Relaxed structures: Au(001) on HfO2(210) (polar orthorhombic hafnia structure)

The metal film is strained to fit the substrate, and the learned potential PET-MAD placed it. DFT then relaxed the substrate's upper half and the film's two nearest planes, with the rest of the film rigid.

The substrate's slab alone (32 Hf and 64 O atoms), relaxed in r2SCAN+rVV10:
96
Lattice="0 -10.0897 0 11.3171 -5.0449 0 0 0 28.2345" pbc="T T F"
O 10.199 -14.251 5.507
O 10.199 -9.206 5.507
O 4.4 -8.933 5.5
O 4.4 -3.888 5.5
Hf 5.941 -9.956 6.146
Hf 5.941 -4.911 6.146
O 7.528 -8.741 6.277
Hf 0.212 -8.022 6.303
O 7.528 -3.696 6.277
Hf 0.212 -2.978 6.303
O 7.642 -11.219 6.505
O 1.828 -9.152 6.467
O 7.642 -6.174 6.505
O 1.828 -4.107 6.467
O 1.839 -6.641 6.583
O 1.839 -1.596 6.583
O 5.185 -11.697 6.861
Hf 3.475 -7.803 6.874
O 5.185 -6.652 6.861
Hf 3.475 -2.758 6.874
Hf 9.126 -9.978 7.008
Hf 9.126 -4.933 7.008
O 10.366 -11.705 7.223
O 10.366 -6.66 7.223
Hf 7.016 -12.53 7.928
Hf 7.016 -7.485 7.928
O 11.048 -14.156 8.012
O 5.681 -9.193 7.959
O 11.048 -9.111 8.012
O 5.681 -4.148 7.959
Hf 1.586 -10.247 8.193
Hf 1.586 -5.202 8.193
O 3.173 -8.876 8.583
O 3.173 -3.831 8.583
O 8.513 -13.867 8.686
O 8.513 -8.822 8.686
O 3.252 -11.385 8.79
O 3.252 -6.34 8.79
O 8.553 -11.365 8.994
O 8.553 -6.32 8.994
Hf 10.24 -12.608 9.221
Hf 10.24 -7.563 9.221
O 0.805 -6.847 9.257
O 0.805 -1.802 9.257
O 5.848 -11.919 9.529
Hf 4.739 -10.086 9.523
O 5.848 -6.874 9.529
Hf 4.739 -5.041 9.523
O 1.339 -9.371 10.227
O 1.339 -4.326 10.227
Hf 2.493 -7.629 10.269
Hf 2.493 -2.584 10.269
Hf 8.379 -10.014 10.544
O 6.462 -9.358 10.539
Hf 8.379 -4.969 10.544
O 6.462 -4.313 10.539
O 10.041 -13.845 10.828
O 10.041 -8.8 10.828
O 4.003 -8.882 11.026
O 4.003 -3.837 11.026
O 10.063 -11.302 11.115
O 10.063 -6.257 11.115
O 4.078 -11.418 11.227
O 4.078 -6.373 11.227
Hf 5.686 -7.708 11.606
Hf 5.686 -2.663 11.606
O 7.538 -11.589 11.771
O 1.571 -6.665 11.828
O 7.538 -6.544 11.771
O 1.571 -1.62 11.828
Hf 0.246 -9.993 11.896
Hf 0.246 -4.949 11.896
O 8.203 -9.124 12.557
O 8.203 -4.079 12.557
Hf 9.445 -12.461 12.795
Hf 9.445 -7.416 12.795
Hf 3.793 -10.324 12.918
O 2.067 -9.167 12.906
Hf 3.793 -5.279 12.918
O 2.067 -4.122 12.906
O 5.417 -9.144 13.217
O 5.417 -4.099 13.217
O 10.926 -13.717 13.306
O 5.443 -11.655 13.33
O 10.926 -8.672 13.306
O 5.443 -6.61 13.33
O 11.06 -11.24 13.53
Hf 7.051 -10.507 13.467
O 11.06 -6.195 13.53
Hf 7.051 -5.462 13.467
Hf 1.321 -7.423 13.642
Hf 1.321 -2.378 13.642
O 8.384 -11.674 14.286
O 8.384 -6.629 14.286
O 2.856 -6.399 14.293
O 2.856 -1.354 14.293

The strained film alone (56 Au atoms), relaxed in r2SCAN+rVV10:
56
Lattice="0 -10.0897 0 11.3171 -5.0449 0 0 0 28.2345" pbc="T T F"
Au 9.65 -13.419 16.474
Au 8.034 -11.257 16.474
Au 3.992 -10.897 16.474
Au 10.459 -9.455 16.474
Au 6.417 -9.095 16.474
Au 2.375 -8.734 16.474
Au 8.842 -7.293 16.474
Au 4.8 -6.933 16.474
Au 0.759 -6.572 16.474
Au 11.267 -5.491 16.474
Au 7.225 -5.131 16.474
Au 3.184 -4.771 16.474
Au 5.609 -2.969 16.474
Au 1.567 -2.609 16.474
Au 7.631 -13.237 18.545
Au 10.056 -11.435 18.545
Au 6.014 -11.075 18.545
Au 1.972 -10.715 18.545
Au 8.439 -9.273 18.545
Au 4.397 -8.913 18.545
Au 0.356 -8.552 18.545
Au 10.864 -7.471 18.545
Au 6.822 -7.111 18.545
Au 2.781 -6.751 18.545
Au 9.248 -5.309 18.545
Au 5.206 -4.949 18.545
Au 1.164 -4.589 18.545
Au 3.589 -2.787 18.545
Au 9.656 -13.413 20.638
Au 8.039 -11.251 20.638
Au 3.997 -10.89 20.638
Au 10.464 -9.449 20.638
Au 6.422 -9.088 20.638
Au 2.381 -8.728 20.638
Au 8.847 -7.287 20.638
Au 4.806 -6.926 20.638
Au 0.764 -6.566 20.638
Au 11.273 -5.485 20.638
Au 7.231 -5.125 20.638
Au 3.189 -4.764 20.638
Au 5.614 -2.963 20.638
Au 1.572 -2.602 20.638
Au 7.635 -13.232 22.688
Au 10.06 -11.431 22.688
Au 6.018 -11.07 22.688
Au 1.976 -10.71 22.688
Au 8.443 -9.269 22.688
Au 4.401 -8.908 22.688
Au 0.36 -8.548 22.688
Au 10.868 -7.467 22.688
Au 6.827 -7.107 22.688
Au 2.785 -6.746 22.688
Au 9.252 -5.305 22.688
Au 5.21 -4.944 22.688
Au 1.168 -4.584 22.688
Au 3.593 -2.782 22.688
